Relaxed surfaces of In2GaScO6 (R3)

Miller indices refer to the conventional cell with roughly a = 5.3 Å, c = 14.2 Å. A slab's termination, or an adsorbate's site, needn't be the most stable one. Unless it was free, the lattice is the bulk crystal's, which may come from another functional.

A (0001) slab (3 Ga, 6 In, 18 O and 3 Sc atoms), relaxed in r2SCAN with the first 10 atoms held:
30
Lattice="5.3255 0 0 -2.6628 4.612 0 0 0 28.4476" pbc="T T F"
Ga 0 3.075 12.175
O 0.678 1.49 13.101
O -1.712 3.28 13.101
O 1.034 4.454 13.101
In 2.663 1.537 13.866
Sc 0 0 14.585
O 1.803 0.241 15.518
O 4.215 1.44 15.518
O 1.971 2.93 15.518
In 0 3.075 16.273
Ga 0 0 8.192
O 3.568 0.14 8.332
O 1.001 1.452 8.332
O 3.42 3.02 8.332
In 0 3.075 9.202
Sc 2.663 1.537 9.694
O -0.873 1.747 10.748
O 1.587 2.983 10.748
O -0.714 4.495 10.748
In 0 0 11.602
Ga 2.663 1.537 16.909
O 0.959 1.709 17.819
O -1.663 2.927 17.819
O 0.703 4.589 17.819
In 0 0 18.786
Sc 0 3.075 19.286
O -0.69 1.473 20.228
O 1.732 3.278 20.228
O -1.042 4.473 20.228
In 2.663 1.537 20.34

A (01-12) slab (3 Ga, 6 In, 18 O and 3 Sc atoms), relaxed in r2SCAN with the first 10 atoms held:
30
Lattice="5.3255 0 0 0 5.6369 0 0 0 24.9957" pbc="T T F"
O 0.678 5.573 11.316
O 1.971 2.748 11.426
In 2.663 0.604 11.693
In 0 3.46 11.717
O 4.215 1.935 12.675
O 3.697 4.675 12.696
Ga 2.663 3.146 13.347
Sc 0 0.368 13.373
O 1.803 1.281 13.68
O 0.951 4.034 13.68
O 3.346 2.368 7.5
O 4.637 5.193 7.564
In 2.778 0.384 7.903
In 5.205 3.187 7.897
O 1.025 1.574 8.723
O 1.571 4.471 8.701
Ga 0.015 0.043 9.455
Sc 2.65 2.892 9.5
O 3.628 0.927 9.844
O 4.448 3.807 9.845
O 4.593 0.257 15.21
O 3.332 3.107 15.173
In 2.615 0.937 15.639
In 0.034 3.708 15.615
O 1.034 2.13 16.643
O 1.516 5.046 16.611
Ga 5.183 0.607 17.033
Sc 2.827 3.45 17.205
O 3.682 1.645 17.456
O 4.406 4.544 17.489

A (10-14) slab (4 Ga, 8 In, 24 O and 4 Sc atoms), relaxed in r2SCAN with the first 18 atoms held:
40
Lattice="5.3255 0 0 0 7.7547 0 0 0 26.2198" pbc="T T F"
O 4.465 0.644 10.99
O 0.951 4.517 11.055
In 0 2.515 11.475
In 0 6.365 11.511
Sc 2.663 0.267 11.877
Ga 2.663 4.115 11.915
O 3.34 5.937 12.146
O 1.971 2.169 12.162
O 4.215 3.351 13.07
O 1.034 7.243 13.15
O 1.803 4.301 13.8
O 3.614 0.419 13.865
In 2.663 2.268 14.32
In 2.663 6.172 14.285
Ga 0 0.018 14.725
Sc 0 3.924 14.687
O 0.678 1.839 14.956
O 4.633 5.827 14.972
O 4.233 3.66 7.531
O 1.786 4.847 8.222
O 3.52 0.73 8.27
In 2.729 2.778 8.527
In 2.72 6.552 8.709
Sc 5.32 4.316 8.913
Ga 5.153 0.522 9.218
O 0.769 2.182 9.234
O 4.718 6.331 9.3
O 1.557 7.456 10.255
O 3.709 3.542 10.382
O 1.534 7.056 15.871
O 3.738 3.093 15.986
O 4.344 0.247 16.663
O 0.793 4.064 16.759
In 0.121 1.939 17.05
In 5.2 5.98 17.184
Ga 2.558 3.733 17.306
Sc 2.455 7.49 17.652
O 3.256 5.38 17.77
O 2.05 1.968 17.886
O 0.889 7.035 18.597

A (01-15) slab (5 Ga, 10 In, 30 O and 5 Sc atoms), relaxed in r2SCAN with the first 19 atoms held:
50
Lattice="5.3255 0 0 2.6628 9.0226 0 0 0 26.8024" pbc="T T F"
In 2.663 4.685 11.43
Ga 2.663 1.18 11.598
O 3.697 2.84 11.665
O 7.296 6.736 12.107
O 0.951 1.84 12.28
In 5.326 7.255 12.675
Sc 5.326 3.751 12.847
O 4.215 5.467 12.887
O 3.34 0.314 13.218
O 1.803 4.446 13.515
In 5.326 0.756 13.845
Ga 2.663 6.273 14.013
O 3.697 7.933 14.08
O 4.633 2.807 14.522
O 6.277 6.933 14.695
In 2.663 3.326 15.09
O 1.552 1.538 15.302
Sc 5.326 8.845 15.262
O 3.34 5.408 15.633
O 2.17 4.391 7.211
O 3.19 0.919 7.311
In 2.563 6.191 7.831
Sc 2.893 2.681 7.973
O 3.294 7.978 8.409
O 4.656 3.437 8.686
In 5.256 8.731 8.811
O 6.105 6.649 8.932
Ga 5.184 5.09 9.388
O 1.976 1.773 9.669
O 3.481 5.735 9.834
In 5.337 2.157 10.249
O 4.196 0.371 10.379
Sc 2.697 7.74 10.44
O 6.017 4.285 10.835
O 4.483 8.387 11.044
O 4.444 0.494 15.899
In 5.312 5.75 16.233
Ga 5.35 2.359 16.473
O 6.395 3.993 16.536
O 4.566 7.949 16.893
O 3.639 2.949 17.076
In 2.606 8.53 17.546
O 7.001 6.669 17.767
O 0.664 1.391 18.018
Sc 2.762 4.796 17.968
O 4.482 5.812 18.416
Ga 5.418 7.354 18.517
In 2.62 1.824 18.661
O 6.127 8.966 19.021
O 2.386 3.65 19.426
